Relaxed point defects in GaInTl2Te4 (I-42m)

Each is one defect in a periodic cell, named by the atoms that it adds and removes. Nearby atoms may have rearranged, and its site needn't be the most stable one. Unless it was free, the lattice is the bulk crystal's, which may come from another functional.

One Ga vacancy (Ga7In8Te32Tl16, net moment 0.5 μB), relaxed in r2SCAN+rVV10:
63
Lattice="8.4941 -8.4941 7.043 16.9882 0 14.0859 -16.9882 16.9882 0" pbc="T T T"
In -4.227 4.229 0.033
In -12.762 12.764 0.032
Te -2.74 2.742 1.901
Te -5.725 5.727 1.896
Te -11.267 11.269 1.913
Te -14.243 14.245 1.911
In -8.614 8.616 3.27
In 0.002 0 3.361
Ga 4.229 -4.227 3.548
Ga -4.235 4.237 3.538
Tl 0.059 4.19 3.528
Tl -4.277 8.538 3.543
Te 5.747 -2.792 5.193
Te 2.744 2.756 5.202
Te -2.811 5.76 5.185
Te -5.71 11.299 5.172
Te 1.486 -1.484 5.33
Te -1.484 1.486 5.331
Te -7.351 7.353 5.523
Te -9.336 9.338 5.861
Ga 0.004 -0.002 6.92
Tl 4.296 -0.088 7.025
Tl -0.091 4.277 7.008
Ga 8.491 0.001 7.078
In 4.221 4.223 7.077
Ga 0 8.499 7.078
Tl -4.469 8.565 7.095
Tl -8.404 12.563 7.059
Te 1.492 1.516 8.572
Te 7.025 -1.506 8.71
Te -1.5 7.034 8.719
Te 10.116 -6.861 8.879
Te 2.758 5.75 8.949
Te -5.748 14.233 8.949
Te 5.732 2.765 8.958
Te -2.763 11.258 8.958
Tl 12.693 -8.414 10.589
Ga 12.703 -4.267 10.588
In 8.473 0.006 10.596
Tl 12.634 -0.036 10.563
Ga 4.269 4.287 10.588
Tl 8.416 4.297 10.589
Tl 0.038 4.356 10.563
Tl 4.306 8.437 10.571
In -0.004 8.517 10.596
Tl -0.042 12.773 10.586
Te 14.185 -2.782 12.215
Te 11.288 2.749 12.236
Te 5.74 5.751 12.245
Te 2.736 11.307 12.228
Te 9.985 -1.464 12.472
Te 6.984 1.469 12.486
Te 1.466 7.005 12.472
Te -1.467 10.006 12.486
Tl 16.919 -4.024 14.138
Tl 12.921 -0.088 14.102
Tl 8.584 4.2 14.068
In 4.273 4.275 14.12
Tl 4.219 8.587 14.051
Te 6.98 7.004 15.615
Te 18.45 -6.992 15.762
Te 10.002 1.471 15.753
Te 15.357 -1.62 15.922
